Relaxed structures: R-3m PdCoO2(0001) on P63/mcm Ti5Si3(10-10)

11 cells of PdCoO2(0001) on 2 of Ti5Si3(10-10), with [41-50] along [1-210]; the film is strained by +2.9% and −2.4% in the plane and +0.1% along its normal. The learned potential PET-MAD placed the film on the substrate, for up to three pairs of terminations. DFT then relaxed up to 6 Å on each side of the interface, with the rest of the substrate held and the rest of the film rigid, and the same atoms of each slab alone.

The interface (22 Co, 44 O, 22 Pd, 24 Si and 40 Ti atoms), relaxed in r2SCAN+rVV10:
152
Lattice="0 7.44 0 -10.207 0 0 0 0 35.84" pbc="T T F"
Si -8.942 2.916 6.556
Si -3.839 2.916 6.556
Si -6.37 4.53 6.557
Si -1.266 4.53 6.557
Ti -6.388 1.917 6.66
Ti -1.284 1.917 6.66
Ti -8.926 5.529 6.659
Ti -3.823 5.529 6.659
Ti -8.932 0.944 8.139
Ti -3.829 0.944 8.139
Ti -6.378 6.496 8.139
Ti -1.275 6.496 8.139
Ti -7.655 3.721 8.7
Ti -5.104 3.72 8.708
Ti -2.551 3.721 8.7
Ti 0 3.72 8.708
Si -6.381 1.449 9.09
Si -1.277 1.449 9.09
Si -8.931 5.991 9.089
Si -3.827 5.991 9.089
Si -8.929 2.254 10.465
Si -3.825 2.254 10.465
Si -6.379 5.185 10.466
Si -1.275 5.185 10.466
Ti -7.655 0 10.857
Ti -5.104 0 10.857
Ti -2.551 0 10.857
Ti 0 0 10.857
Ti -6.379 2.79 11.374
Ti -1.276 2.79 11.374
Ti -8.931 4.65 11.374
Ti -3.828 4.65 11.374
Si -6.391 0.804 12.997
Si -1.269 0.797 13
Ti -3.829 1.849 12.984
Ti -8.935 1.853 12.985
Ti -6.383 5.589 12.979
Ti -1.279 5.574 12.994
Si -8.943 6.633 13.003
Si -3.827 6.633 12.991
Ti -6.387 2.797 14.572
Ti -1.275 2.758 14.626
Ti -8.937 4.641 14.591
Ti -3.825 4.633 14.558
Ti -5.109 0.012 15.149
Ti -2.554 7.429 15.149
Ti -7.664 7.421 15.172
Ti -0.012 7.421 15.19
Si -8.919 2.275 15.481
Si -3.82 2.289 15.486
Si -1.306 5.124 15.503
Si -6.352 5.158 15.468
Si -3.831 5.944 16.848
Si -6.392 1.5 16.93
Si -1.294 1.434 16.969
Si -8.972 5.942 16.994
Ti -10.191 3.667 17.327
Ti -5.136 3.733 17.328
Ti -7.644 3.751 17.271
Ti -2.58 3.682 17.383
Ti -3.887 0.941 17.645
Ti -8.906 0.945 17.669
Ti -1.312 6.425 17.704
Ti -6.362 6.498 17.655
Pd -6.892 2.444 19.332
Pd -3.337 5.884 19.261
Pd -2.064 1.351 19.362
Pd -8.761 4.776 19.369
Pd -4.062 3.081 19.51
Pd -1.282 4.213 19.513
Pd -6.025 5.017 19.529
Pd -5.146 0.402 19.602
Pd -9.66 2.205 19.557
Pd -0.148 6.943 19.639
Pd -7.75 7.315 19.601
O -2.235 1.248 21.577
O -6.894 2.585 21.588
O -4.12 3.269 21.631
O -1.326 3.952 21.633
O -8.751 4.641 21.599
O -5.965 5.302 21.641
O -3.199 5.971 21.557
O -5.046 0.567 21.67
O -9.671 1.925 21.657
O -0.394 6.662 21.681
O -7.823 7.324 21.693
Co -3.471 0.127 22.559
Co -0.697 0.815 22.599
Co -8.114 1.49 22.602
Co -5.337 2.165 22.588
Co -2.547 2.835 22.573
Co -9.973 3.521 22.588
Co -7.188 4.186 22.567
Co -4.403 4.866 22.575
Co -1.635 5.543 22.576
Co -9.044 6.214 22.615
Co -6.255 6.89 22.62
O -3.765 1.72 23.538
O -0.991 2.413 23.544
O -8.407 3.09 23.54
O -5.63 3.759 23.542
O -2.847 4.429 23.534
O -0.075 5.106 23.548
O -4.675 6.457 23.541
O -1.925 7.138 23.536
O -9.341 0.378 23.564
O -6.551 1.054 23.555
O -7.477 5.764 23.553
Pd -9.346 0.368 25.536
Pd -6.562 1.045 25.536
Pd -3.778 1.721 25.536
Pd -0.994 2.397 25.536
Pd -8.418 3.074 25.536
Pd -5.634 3.75 25.536
Pd -2.85 4.427 25.536
Pd -0.067 5.103 25.536
Pd -7.49 5.779 25.536
Pd -4.706 6.456 25.536
Pd -1.922 7.132 25.536
O -9.354 0.364 27.5
O -6.571 1.041 27.5
O -3.787 1.717 27.5
O -1.003 2.394 27.5
O -8.426 3.07 27.5
O -5.643 3.746 27.5
O -2.859 4.423 27.5
O -0.075 5.099 27.5
O -7.498 5.775 27.5
O -4.715 6.452 27.5
O -1.931 7.128 27.5
Co -5.007 0.608 28.484
Co -2.223 1.285 28.484
Co -9.646 1.961 28.484
Co -6.863 2.638 28.484
Co -4.079 3.314 28.484
Co -1.295 3.99 28.484
Co -8.719 4.667 28.484
Co -5.935 5.343 28.484
Co -3.151 6.019 28.484
Co -0.367 6.696 28.484
Co -7.791 7.372 28.484
O -3.45 0.168 29.349
O -0.666 0.844 29.349
O -8.09 1.521 29.349
O -5.306 2.197 29.349
O -2.522 2.873 29.349
O -9.945 3.55 29.349
O -7.162 4.226 29.349
O -4.378 4.903 29.349
O -1.594 5.579 29.349
O -9.018 6.255 29.349
O -6.234 6.932 29.349

The strained slab of R-3m PdCoO2(0001) alone (22 Co, 44 O and 22 Pd atoms), relaxed in r2SCAN+rVV10:
88
Lattice="0 7.44 0 -10.207 0 0 0 0 23.04" pbc="T T F"
Pd -5.104 0.541 6.637
Pd -2.321 1.218 6.637
Pd -9.744 1.894 6.637
Pd -6.96 2.57 6.637
Pd -4.176 3.247 6.637
Pd -1.393 3.923 6.637
Pd -8.816 4.6 6.637
Pd -6.032 5.276 6.637
Pd -3.248 5.952 6.637
Pd -0.465 6.629 6.637
Pd -7.888 7.305 6.637
O -5.135 0.51 8.674
O -2.351 1.186 8.674
O -9.775 1.862 8.674
O -6.991 2.539 8.674
O -4.207 3.215 8.674
O -1.424 3.892 8.674
O -8.847 4.568 8.674
O -6.063 5.244 8.674
O -3.279 5.92 8.674
O -0.495 6.597 8.674
O -7.919 7.274 8.674
Co -3.573 0.074 9.63
Co -0.789 0.75 9.63
Co -8.212 1.427 9.63
Co -5.429 2.103 9.63
Co -2.645 2.78 9.63
Co -10.068 3.456 9.63
Co -7.285 4.132 9.63
Co -4.501 4.809 9.63
Co -1.717 5.485 9.63
Co -9.14 6.161 9.631
Co -6.356 6.838 9.63
O -9.434 0.316 10.591
O -6.65 0.992 10.591
O -3.866 1.668 10.591
O -1.083 2.345 10.591
O -8.506 3.021 10.591
O -5.723 3.698 10.591
O -2.938 4.374 10.591
O -0.155 5.05 10.591
O -7.578 5.727 10.591
O -4.794 6.403 10.591
O -2.011 7.079 10.591
Pd -9.441 0.311 12.589
Pd -6.657 0.988 12.589
Pd -3.873 1.664 12.589
Pd -1.09 2.34 12.589
Pd -8.513 3.017 12.589
Pd -5.729 3.693 12.589
Pd -2.946 4.37 12.589
Pd -0.162 5.046 12.589
Pd -7.585 5.722 12.589
Pd -4.801 6.399 12.589
Pd -2.018 7.075 12.589
O -9.45 0.307 14.553
O -6.666 0.984 14.553
O -3.882 1.66 14.553
O -1.099 2.337 14.553
O -8.522 3.013 14.553
O -5.738 3.689 14.553
O -2.954 4.366 14.553
O -0.171 5.042 14.553
O -7.594 5.718 14.553
O -4.81 6.395 14.553
O -2.026 7.071 14.553
Co -5.102 0.551 15.537
Co -2.319 1.228 15.537
Co -9.742 1.904 15.537
Co -6.958 2.58 15.537
Co -4.175 3.257 15.537
Co -1.391 3.933 15.537
Co -8.814 4.609 15.537
Co -6.03 5.286 15.537
Co -3.247 5.962 15.537
Co -0.463 6.638 15.537
Co -7.886 7.315 15.537
O -3.546 0.111 16.402
O -0.762 0.787 16.402
O -8.185 1.464 16.402
O -5.401 2.14 16.402
O -2.618 2.816 16.402
O -10.041 3.493 16.402
O -7.257 4.169 16.402
O -4.473 4.845 16.402
O -1.69 5.522 16.402
O -9.113 6.198 16.402
O -6.329 6.875 16.402

The interface (22 Co, 44 O, 22 Pd, 24 Si and 40 Ti atoms), relaxed in r2SCAN+rVV10:
152
Lattice="0 7.44 0 -10.207 0 0 0 0 36" pbc="T T F"
Si -8.931 2.251 6.53
Si -3.827 2.251 6.53
Si -6.381 5.204 6.529
Si -1.277 5.204 6.529
Ti -7.657 0.009 6.901
Ti -5.103 0.006 6.898
Ti -2.553 0.009 6.901
Ti 0 0.006 6.898
Ti -6.374 2.777 7.388
Ti -1.27 2.777 7.388
Ti -8.929 4.681 7.372
Ti -3.825 4.681 7.372
Si -6.377 0.818 9.032
Si -1.274 0.818 9.032
Si -8.933 6.625 9.03
Si -3.829 6.625 9.03
Ti -8.93 1.898 9.067
Ti -3.826 1.898 9.067
Ti -6.382 5.544 9.067
Ti -1.278 5.544 9.067
Ti -6.381 2.793 10.647
Ti -1.277 2.793 10.647
Ti -8.933 4.647 10.645
Ti -3.83 4.647 10.645
Ti -7.655 0.001 11.174
Ti -5.103 0 11.175
Ti -2.552 0.001 11.174
Ti 0.001 0 11.175
Si -8.931 2.261 11.556
Si -3.828 2.261 11.556
Si -6.379 5.179 11.556
Si -1.276 5.179 11.556
Si -6.379 1.459 12.945
Si -1.276 1.459 12.945
Si -8.931 5.981 12.945
Si -3.828 5.981 12.945
Ti -10.203 3.714 13.346
Ti -7.659 3.712 13.341
Ti -5.111 3.723 13.325
Ti -2.555 3.723 13.327
Ti -1.28 6.521 13.845
Ti -8.938 0.911 13.856
Ti -3.824 0.924 13.862
Ti -6.387 6.513 13.859
Si -3.84 2.924 15.441
Si -1.293 4.55 15.44
Ti -6.369 1.799 15.46
Ti -1.289 1.849 15.474
Si -8.926 2.858 15.481
Si -6.386 4.527 15.459
Ti -8.938 5.575 15.478
Ti -3.843 5.638 15.464
Ti -1.286 6.503 17.039
Ti -3.808 1.06 17.137
Ti -8.859 0.965 17.227
Ti -6.441 6.381 17.206
Ti -7.643 3.647 17.588
Ti -0.047 3.71 17.567
Ti -5.081 3.759 17.597
Ti -2.588 3.799 17.563
Si -6.256 1.385 17.888
Si -1.271 1.493 17.927
Si -9.058 5.907 17.943
Si -3.858 6.125 17.892
Pd -2.531 0.347 19.546
Pd -0.73 5.79 19.511
Pd -9.913 1.195 19.625
Pd -4.345 2.419 19.588
Pd -6.249 4.702 19.623
Pd -5.261 7.299 19.55
Pd -1.52 3.097 19.746
Pd -8.961 4.082 19.748
Pd -7.962 6.808 19.68
Pd -7.257 2.034 19.76
Pd -3.48 5.018 19.782
O -2.518 0.446 21.746
O -9.929 1.141 21.79
O -7.165 1.831 21.831
O -4.368 2.489 21.768
O -1.588 3.168 21.83
O -9.005 3.845 21.834
O -6.223 4.519 21.792
O -3.435 5.172 21.84
O -0.67 5.86 21.763
O -8.07 6.573 21.793
O -5.291 7.226 21.75
Co -0.955 0.02 22.727
Co -5.586 1.376 22.74
Co -2.81 2.044 22.741
Co -6.513 6.119 22.744
Co -3.735 6.788 22.74
Co -8.378 0.706 22.77
Co -0.023 2.726 22.769
Co -7.444 3.416 22.779
Co -4.665 4.073 22.76
Co -1.876 4.76 22.773
Co -9.31 5.444 22.75
O -6.803 0.268 23.709
O -4.028 0.937 23.695
O -1.25 1.606 23.705
O -8.67 2.299 23.725
O -5.88 2.964 23.713
O -3.103 3.632 23.718
O -0.31 4.332 23.716
O -7.738 5.022 23.713
O -4.956 5.677 23.709
O -2.174 6.362 23.706
O -9.607 7.034 23.706
Pd -6.82 0.26 25.7
Pd -4.036 0.937 25.7
Pd -1.252 1.613 25.7
Pd -8.676 2.289 25.7
Pd -5.892 2.966 25.7
Pd -3.108 3.642 25.7
Pd -0.325 4.318 25.7
Pd -7.748 4.995 25.7
Pd -4.964 5.671 25.7
Pd -2.18 6.348 25.7
Pd -9.604 7.024 25.7
O -6.829 0.256 27.664
O -4.045 0.933 27.664
O -1.261 1.609 27.664
O -8.685 2.286 27.664
O -5.901 2.962 27.664
O -3.117 3.638 27.664
O -0.333 4.314 27.664
O -7.757 4.991 27.664
O -4.973 5.667 27.664
O -2.189 6.344 27.664
O -9.613 7.02 27.664
Co -2.481 0.5 28.648
Co -9.905 1.177 28.648
Co -7.121 1.853 28.648
Co -4.337 2.529 28.648
Co -1.554 3.206 28.648
Co -8.977 3.882 28.648
Co -6.193 4.558 28.648
Co -3.409 5.235 28.648
Co -0.626 5.911 28.648
Co -8.049 6.588 28.648
Co -5.265 7.264 28.648
O -0.925 0.06 29.513
O -8.348 0.736 29.513
O -5.564 1.413 29.513
O -2.78 2.089 29.513
O -10.204 2.765 29.513
O -7.42 3.442 29.513
O -4.636 4.118 29.513
O -1.852 4.794 29.513
O -9.276 5.471 29.513
O -6.492 6.147 29.513
O -3.708 6.823 29.513

The interface (22 Co, 44 O, 22 Pd, 24 Si and 40 Ti atoms), relaxed in r2SCAN+rVV10:
152
Lattice="0 7.44 0 -10.207 0 0 0 0 35.84" pbc="T T F"
Si -8.942 2.916 6.641
Si -3.839 2.916 6.641
Si -6.37 4.53 6.641
Si -1.266 4.53 6.641
Ti -6.388 1.917 6.744
Ti -1.284 1.917 6.744
Ti -8.926 5.529 6.743
Ti -3.823 5.529 6.743
Ti -8.932 0.944 8.223
Ti -3.829 0.944 8.223
Ti -6.378 6.496 8.224
Ti -1.275 6.496 8.224
Ti -7.655 3.721 8.785
Ti -5.104 3.72 8.792
Ti -2.551 3.721 8.785
Ti 0 3.72 8.792
Si -6.381 1.449 9.174
Si -1.277 1.449 9.174
Si -8.931 5.991 9.173
Si -3.827 5.991 9.173
Si -8.929 2.254 10.549
Si -3.825 2.254 10.549
Si -6.379 5.185 10.551
Si -1.275 5.185 10.551
Ti -7.655 0 10.941
Ti -5.104 0 10.942
Ti -2.551 0 10.941
Ti 0 0 10.942
Ti -6.379 2.79 11.458
Ti -1.276 2.79 11.458
Ti -8.931 4.65 11.458
Ti -3.828 4.65 11.458
Si -6.39 0.803 13.06
Si -1.274 0.806 13.068
Ti -8.929 1.867 13.098
Ti -3.83 1.867 13.085
Ti -6.377 5.575 13.083
Ti -1.281 5.577 13.098
Si -8.934 6.638 13.068
Si -3.819 6.637 13.059
Ti -6.366 2.819 14.579
Ti -1.275 2.848 14.572
Ti -8.937 4.598 14.571
Ti -3.846 4.619 14.578
Ti -5.104 0 15.176
Ti -2.552 0.021 15.211
Ti -0.001 0.007 15.22
Ti -7.66 7.422 15.208
Si -3.802 2.306 15.643
Si -6.405 5.133 15.635
Si -8.938 2.296 15.678
Si -1.262 5.153 15.675
Si -6.356 1.52 16.805
Si -1.288 1.599 16.808
Si -8.931 5.857 16.81
Si -3.864 5.918 16.808
Ti -5.099 3.713 17.535
Ti -10.201 3.72 17.619
Ti -7.642 3.648 17.667
Ti -2.551 3.807 17.662
Ti -8.789 0.825 17.818
Ti -3.877 0.929 17.825
Ti -6.37 6.48 17.824
Ti -1.405 6.645 17.816
O -4.198 2.655 19.136
O -6.147 4.671 19.116
O -2.417 0.498 19.273
O -1.388 3.411 19.309
O -8.916 4.003 19.301
O -7.885 6.848 19.307
O -5.134 7.413 19.283
O -9.767 1.299 19.449
O -7.12 2.067 19.365
O -3.207 5.268 19.374
O -0.519 6.041 19.435
Co -5.467 1.576 20.321
Co -2.631 2.212 20.336
Co -0.8 0.203 20.435
Co -10.073 2.909 20.422
Co -7.327 3.608 20.411
Co -4.499 4.246 20.354
Co -1.711 4.92 20.445
Co -9.13 5.636 20.37
Co -6.353 6.308 20.416
Co -3.588 6.909 20.368
Co -8.211 0.916 20.462
O -6.617 0.471 21.342
O -3.89 1.109 21.265
O -1.118 1.808 21.341
O -5.746 3.158 21.288
O -2.959 3.768 21.318
O -7.577 5.22 21.322
O -4.812 5.805 21.319
O -8.532 2.503 21.383
O -0.119 4.51 21.354
O -2.045 6.521 21.359
O -9.439 7.199 21.36
Pd -6.654 0.454 23.346
Pd -3.896 1.104 23.314
Pd -1.119 1.792 23.349
Pd -5.752 3.142 23.326
Pd -2.967 3.793 23.335
Pd -7.597 5.191 23.342
Pd -4.82 5.825 23.339
Pd -8.539 2.476 23.366
Pd -0.164 4.501 23.352
Pd -2.051 6.518 23.353
Pd -9.463 7.198 23.355
O -6.688 0.429 25.337
O -3.904 1.106 25.337
O -1.12 1.782 25.337
O -8.543 2.458 25.337
O -5.76 3.135 25.337
O -2.976 3.811 25.337
O -0.192 4.488 25.337
O -7.615 5.164 25.337
O -4.832 5.84 25.337
O -2.048 6.517 25.337
O -9.471 7.193 25.337
Co -2.341 0.672 26.291
Co -9.764 1.349 26.291
Co -6.98 2.025 26.291
Co -4.197 2.701 26.291
Co -1.413 3.378 26.291
Co -8.836 4.054 26.291
Co -6.052 4.731 26.291
Co -3.269 5.407 26.291
Co -0.485 6.083 26.291
Co -7.908 6.76 26.291
Co -5.125 7.436 26.291
O -0.778 0.238 27.227
O -8.201 0.914 27.227
O -5.418 1.59 27.227
O -2.634 2.267 27.227
O -10.057 2.943 27.227
O -7.273 3.619 27.227
O -4.49 4.296 27.227
O -1.706 4.972 27.227
O -9.129 5.648 27.227
O -6.346 6.325 27.227
O -3.562 7.001 27.227
Pd -0.775 0.238 29.289
Pd -8.198 0.914 29.289
Pd -5.415 1.591 29.289
Pd -2.631 2.267 29.289
Pd -10.054 2.943 29.289
Pd -7.27 3.62 29.289
Pd -4.487 4.296 29.289
Pd -1.703 4.973 29.289
Pd -9.126 5.649 29.289
Pd -6.343 6.325 29.289
Pd -3.559 7.002 29.289

The strained slab of R-3m PdCoO2(0001) alone (22 Co, 44 O and 22 Pd atoms), relaxed in r2SCAN+rVV10:
88
Lattice="0 7.44 0 -10.207 0 0 0 0 23.04" pbc="T T F"
O -2.368 0.646 6.619
O -9.791 1.322 6.619
O -7.007 1.998 6.619
O -4.224 2.675 6.619
O -1.44 3.351 6.619
O -8.864 4.028 6.619
O -6.08 4.704 6.619
O -3.296 5.38 6.619
O -0.512 6.057 6.619
O -7.936 6.733 6.619
O -5.152 7.409 6.619
Co -0.812 0.204 7.498
Co -8.235 0.881 7.498
Co -5.451 1.557 7.498
Co -2.667 2.234 7.498
Co -10.091 2.91 7.498
Co -7.307 3.586 7.497
Co -4.523 4.263 7.498
Co -1.739 4.939 7.498
Co -9.163 5.615 7.498
Co -6.379 6.292 7.498
Co -3.595 6.968 7.498
O -6.67 0.447 8.48
O -3.886 1.123 8.48
O -1.103 1.8 8.481
O -8.527 2.476 8.481
O -5.743 3.152 8.481
O -2.959 3.829 8.481
O -0.175 4.505 8.481
O -7.599 5.181 8.48
O -4.815 5.858 8.481
O -2.031 6.534 8.48
O -9.454 7.211 8.48
Pd -6.679 0.438 10.454
Pd -3.896 1.115 10.454
Pd -1.112 1.791 10.454
Pd -8.535 2.467 10.454
Pd -5.751 3.144 10.454
Pd -2.968 3.82 10.454
Pd -0.184 4.496 10.454
Pd -7.607 5.173 10.454
Pd -4.824 5.849 10.454
Pd -2.04 6.526 10.454
Pd -9.463 7.202 10.454
O -6.686 0.432 12.452
O -3.902 1.108 12.452
O -1.118 1.784 12.452
O -8.541 2.461 12.452
O -5.758 3.137 12.452
O -2.974 3.813 12.452
O -0.19 4.49 12.452
O -7.614 5.166 12.452
O -4.83 5.843 12.452
O -2.046 6.519 12.452
O -9.469 7.195 12.452
Co -2.339 0.675 13.406
Co -9.762 1.351 13.406
Co -6.979 2.027 13.406
Co -4.195 2.704 13.406
Co -1.411 3.38 13.406
Co -8.834 4.056 13.406
Co -6.051 4.733 13.406
Co -3.267 5.409 13.406
Co -0.483 6.085 13.406
Co -7.906 6.762 13.406
Co -5.123 7.438 13.406
O -0.776 0.24 14.342
O -8.2 0.916 14.342
O -5.416 1.593 14.342
O -2.632 2.269 14.342
O -10.055 2.945 14.342
O -7.272 3.622 14.342
O -4.488 4.298 14.342
O -1.704 4.974 14.342
O -9.127 5.651 14.342
O -6.344 6.327 14.342
O -3.56 7.003 14.342
Pd -0.773 0.24 16.404
Pd -8.197 0.917 16.404
Pd -5.413 1.593 16.404
Pd -2.629 2.269 16.404
Pd -10.052 2.946 16.404
Pd -7.269 3.622 16.404
Pd -4.485 4.298 16.404
Pd -1.701 4.975 16.404
Pd -9.124 5.651 16.404
Pd -6.341 6.328 16.404
Pd -3.557 7.004 16.404
